Relaxed point defects in CdCa4O5 (C2/m)

Each is one defect in a periodic cell, named by the atoms that it adds and removes. Nearby atoms may have rearranged, and its site needn't be the most stable one. Unless it was free, the lattice is the bulk crystal's, which may come from another functional.

Na in place of one Ca atom (Ca31Cd8NaO40, charge +1), loosely relaxed in r2SCAN:
80
Lattice="4.0556 -6.7666 -7.1864 -4.0556 -6.7666 7.1864 -11.1711 0 -0.0112" pbc="T T T"
O -3.071 -6.788 -6.46
Ca 0.96 -6.771 -5.767
O -0.501 -8.466 -4.967
O -6.107 -6.792 -4.955
O -0.524 -5.084 -5.011
Ca -7.706 -8.441 -4.321
Ca -2.032 -6.785 -4.328
Ca -7.651 -5.093 -4.328
O 1.973 -6.723 -3.703
O -3.61 -8.46 -3.55
O -3.573 -5.106 -3.584
Ca -5.033 -10.237 -2.866
Ca -5.061 -3.342 -2.889
Ca 0.62 -8.43 -2.844
Ca -5.096 -6.683 -2.826
Ca 0.526 -5.081 -2.84
O -6.541 -4.96 -2.233
O -1.051 -3.387 -2.18
O -0.957 -10.127 -2.101
O -0.973 -6.792 -2.108
O -7.239 -8.399 -1.881
Ca -2.529 -11.859 -1.427
Ca -8.08 -10.484 -1.438
Ca -2.521 -8.46 -1.428
Na -8.068 -6.363 -1.428
Ca -2.536 -5.058 -1.43
Ca -8.097 -3.374 -1.442
Ca -2.525 -1.701 -1.439
O -8.65 -8.378 -1.217
O -9.677 -11.908 -0.7
O -4.095 -10.125 -0.729
O -4.08 -6.794 -0.73
O -9.72 -4.985 -0.685
O -4.053 -3.374 -0.732
O -9.632 -1.689 -0.717
Cd -5.567 -11.879 0.017
Cd -0.105 -10.271 0.044
Cd -0.078 -6.632 0.024
Cd -5.602 -5.064 -0.012
Cd -0.016 -3.342 0.01
Cd -5.588 -1.703 -0.004
Cd -0.018 -0.045 0.016
Cd -5.61 -8.435 0.074
O -1.584 -11.86 0.723
O -7.105 -10.214 0.707
O -1.516 -8.456 0.697
O -1.594 -5.068 0.728
O -7.126 -3.364 0.731
O -1.547 -1.705 0.727
O -7.057 -6.714 0.772
Ca -8.555 -8.432 1.3
Ca -8.659 -11.872 1.442
Ca -3.091 -10.156 1.443
Ca -3.089 -6.771 1.441
Ca -8.637 -5.076 1.386
Ca -3.086 -3.392 1.436
Ca -8.676 -1.701 1.456
O -10.135 -10.118 2.022
O -10.135 -6.799 2.038
O -4.557 -8.469 2.186
O -4.56 -5.067 2.191
O -10.16 -3.363 2.245
Ca -6.097 -10.17 2.847
Ca -11.665 -8.467 2.797
Ca -11.684 -5.087 2.807
Ca -6.078 -3.377 2.85
Ca -6.083 -6.755 2.862
O -7.608 -8.458 3.522
O -2.023 -10.143 3.587
O -13.189 -6.782 3.581
O -7.615 -5.057 3.604
O -2.032 -3.445 3.585
Ca -3.549 -8.471 4.344
Ca -9.115 -6.811 4.293
Ca -3.558 -5.101 4.332
O -10.663 -8.462 4.972
O -5.094 -6.771 5.033
O -10.614 -5.159 4.95
Ca -12.15 -6.852 5.744
O -8.115 -6.778 6.434

Na in place of one Ca atom (Ca31Cd8NaO40, charge -1), relaxed in r2SCAN:
80
Lattice="4.0556 -6.7666 -7.1864 -4.0556 -6.7666 7.1864 -11.1711 0 -0.0112" pbc="T T T"
O -3.072 -6.767 -6.475
Ca 0.988 -6.768 -5.759
O -6.126 -6.769 -5.102
O -0.498 -8.456 -5.023
O -0.498 -5.08 -5.024
Ca -7.599 -8.442 -4.337
Ca -2.076 -6.767 -4.333
Ca -7.598 -5.096 -4.336
O -3.51 -8.512 -3.629
O 2.026 -6.769 -3.595
O -3.511 -5.023 -3.629
Ca -5.073 -10.107 -2.857
Na -5.076 -6.765 -2.854
Ca -5.076 -3.428 -2.858
Ca 0.508 -8.459 -2.848
Ca 0.507 -5.077 -2.848
O -1.021 -10.149 -2.172
O -6.649 -8.503 -2.164
O -1.031 -6.768 -2.182
O -6.648 -5.033 -2.164
O -1.022 -3.385 -2.172
Ca -2.555 -8.441 -1.461
Ca -8.058 -6.767 -1.461
Ca -2.556 -5.095 -1.46
Ca -2.521 -11.832 -1.439
Ca -8.106 -10.152 -1.435
Ca -8.105 -3.384 -1.436
Ca -2.52 -1.701 -1.437
O -9.626 -11.837 -0.737
O -4.046 -10.151 -0.73
O -9.636 -8.452 -0.733
O -4.035 -6.769 -0.68
O -9.637 -5.081 -0.733
O -4.044 -3.383 -0.733
O -9.624 -1.699 -0.737
Cd -5.582 -8.435 -0.052
Cd -5.581 -5.101 -0.051
Cd -5.589 -11.836 -0.007
Cd -0.006 -10.153 -0.003
Cd -0.001 -6.767 -0.007
Cd -0.006 -3.383 -0.002
Cd -5.589 -1.699 -0.007
Cd 0 -0.001 -0.001
O -1.553 -11.834 0.72
O -7.126 -10.153 0.711
O -1.538 -8.458 0.713
O -7.134 -6.767 0.716
O -1.539 -5.077 0.714
O -7.126 -3.384 0.711
O -1.552 -1.701 0.721
Ca -3.065 -10.148 1.423
Ca -8.647 -8.464 1.415
Ca -3.067 -6.768 1.431
Ca -8.649 -5.073 1.415
Ca -3.066 -3.386 1.422
Ca -8.658 -11.858 1.454
Ca -8.656 -1.676 1.454
O -10.147 -10.149 2.16
O -4.552 -8.459 2.172
O -10.143 -6.769 2.165
O -4.552 -5.078 2.173
O -10.144 -3.385 2.161
Ca -6.092 -10.147 2.831
Ca -11.68 -8.464 2.835
Ca -6.088 -6.768 2.83
Ca -11.676 -5.073 2.834
Ca -6.092 -3.39 2.832
O -2.033 -10.149 3.586
O -7.616 -8.45 3.586
O -13.192 -6.766 3.587
O -7.616 -5.086 3.584
O -2.032 -3.387 3.586
Ca -3.546 -8.459 4.339
Ca -9.134 -6.767 4.336
Ca -3.547 -5.074 4.339
O -10.665 -8.456 5.002
O -5.085 -6.766 5.014
O -10.665 -5.077 5.002
Ca -12.159 -6.767 5.749
O -8.097 -6.767 6.458
